Relaxed structures: P63/mmc NiAs(10-10) on Fm-3m Cu(100)

3 cells of NiAs(10-10) on 8 of Cu(100), with [1-210] along [001]; the film is strained by −0.7% and −4.8% in the plane and +2.7% along its normal. The learned potential PET-MAD placed the film on the substrate, for up to three pairs of terminations. DFT then relaxed up to 6 Å on each side of the interface, with the rest of the substrate held and the rest of the film rigid, and the same atoms of each slab alone.

The interface (24 As, 56 Cu and 24 Ni atoms), relaxed in r2SCAN+rVV10:
104
Lattice="2.5239 2.5239 0 -10.0957 10.0957 0 0 0 38.4" pbc="T T F"
Cu 0 2.523 7.37
Cu 2.524 2.523 7.37
Cu -2.524 5.047 7.37
Cu 0 5.047 7.37
Cu -5.048 7.571 7.37
Cu -2.524 7.571 7.37
Cu -7.572 10.095 7.37
Cu -5.048 10.095 7.37
Cu 1.261 1.261 9.088
Cu -1.263 3.784 9.088
Cu 1.261 3.784 9.088
Cu -3.787 6.308 9.088
Cu -1.263 6.308 9.088
Cu -6.311 8.832 9.088
Cu -3.787 8.832 9.088
Cu -6.311 11.356 9.088
Cu 0.001 0.001 10.866
Cu -2.523 2.525 10.866
Cu 0.001 2.525 10.866
Cu -5.047 5.049 10.866
Cu -2.523 5.049 10.866
Cu -7.571 7.573 10.866
Cu -5.047 7.573 10.866
Cu -7.571 10.097 10.866
Cu -1.262 1.262 12.62
Cu 1.262 1.262 12.62
Cu -3.786 3.786 12.62
Cu -1.262 3.786 12.62
Cu -6.31 6.31 12.62
Cu -3.786 6.31 12.62
Cu -8.834 8.834 12.62
Cu -6.31 8.834 12.62
Cu -2.537 2.537 14.362
Cu -0.001 2.525 14.358
Cu -5.048 5.048 14.418
Cu -2.537 5.061 14.395
Cu -7.573 7.573 14.417
Cu -5.049 7.573 14.399
Cu -10.084 10.084 14.359
Cu -7.559 10.083 14.393
Cu -1.262 1.263 16.07
Cu -1.277 3.801 16.117
Cu -8.82 11.345 16.11
Cu -3.754 3.754 16.205
Cu -6.313 6.313 16.195
Cu -3.781 6.306 16.188
Cu -6.319 8.843 16.189
Cu -8.868 8.868 16.202
Cu 0.003 2.521 17.647
Cu -5.029 5.029 17.931
Cu -7.598 7.598 17.938
Cu -2.4 4.925 17.97
Cu -5.053 7.578 18.016
Cu -7.704 10.228 17.965
Cu -0.051 0.052 18.133
Cu -2.476 2.477 18.135
As -3.611 6.136 19.58
As -6.509 9.033 19.586
As -0.025 2.55 19.861
Ni -3.783 3.783 20.109
Ni -8.863 8.864 20.139
Ni -0.415 0.415 20.799
Ni -2.147 2.147 20.805
Ni -5.472 5.472 20.791
Ni -7.173 7.173 20.796
As -1.808 4.332 21.543
As -8.329 10.853 21.543
As -5.061 7.585 21.786
As -4.621 4.621 22.74
As -8.04 8.041 22.731
As -1.281 1.282 22.798
Ni -2.533 5.057 23.741
Ni -7.6 10.125 23.742
Ni 0.822 1.702 23.812
Ni -0.858 3.383 23.818
Ni -4.219 6.744 23.864
Ni -5.915 8.439 23.854
As -2.964 2.964 24.879
As -6.329 6.33 24.879
As -9.694 9.695 24.879
As -0.019 2.542 25.902
As -3.384 5.907 25.902
As -6.749 9.273 25.902
Ni -2.117 2.123 26.971
Ni 2.081 2.964 26.971
Ni -5.482 5.488 26.971
Ni -1.284 6.329 26.971
Ni -8.847 8.853 26.971
Ni -4.649 9.694 26.971
As -1.701 4.226 28.001
As -5.066 7.591 28.001
As -8.431 10.956 28.001
As 1.243 3.802 29.141
As -2.122 7.167 29.141
As -5.487 10.533 29.141
Ni 0.839 1.683 30.03
Ni -0.872 3.397 30.028
Ni -2.526 5.048 30.03
Ni -4.237 6.762 30.028
Ni -5.892 8.414 30.03
Ni -7.603 10.127 30.028
As -2.96 2.96 31.11
As -6.325 6.325 31.11
As -9.691 9.691 31.11

The strained slab of P63/mmc NiAs(10-10) alone (24 As and 24 Ni atoms), relaxed in r2SCAN+rVV10:
48
Lattice="2.5239 2.5239 0 -10.0957 10.0957 0 0 0 25.6" pbc="T T F"
As -0.025 2.548 7.07
As -3.39 5.913 7.069
As -6.755 9.279 7.069
Ni 2.064 2.984 8.142
Ni 0.41 4.637 8.141
Ni -1.302 6.349 8.142
Ni -2.955 8.002 8.14
Ni -4.667 9.714 8.142
Ni -6.321 11.368 8.14
As -1.708 4.231 9.03
As -5.073 7.596 9.03
As -8.438 10.961 9.03
As -1.288 1.288 10.19
As -4.653 4.653 10.189
As -8.018 8.018 10.189
Ni 0.818 1.706 11.217
Ni -0.869 3.393 11.219
Ni -2.547 5.071 11.216
Ni -4.234 6.758 11.219
Ni -5.912 8.436 11.217
Ni -7.599 10.123 11.218
As -2.971 2.971 12.287
As -6.336 6.336 12.287
As -9.701 9.701 12.287
As -0.026 2.549 13.31
As -3.391 5.914 13.31
As -6.756 9.28 13.31
Ni -2.124 2.129 14.379
Ni 2.074 2.971 14.379
Ni -5.489 5.495 14.379
Ni -1.291 6.336 14.379
Ni -8.855 8.86 14.379
Ni -4.657 9.701 14.379
As -1.708 4.233 15.409
As -5.073 7.598 15.409
As -8.439 10.963 15.409
As 1.236 3.809 16.549
As -2.129 7.174 16.549
As -5.495 10.539 16.549
Ni 0.832 1.69 17.439
Ni -0.879 3.404 17.436
Ni -2.534 5.055 17.439
Ni -4.245 6.769 17.436
Ni -5.899 8.42 17.439
Ni -7.61 10.134 17.436
As -2.967 2.967 18.518
As -6.333 6.332 18.518
As -9.698 9.697 18.518
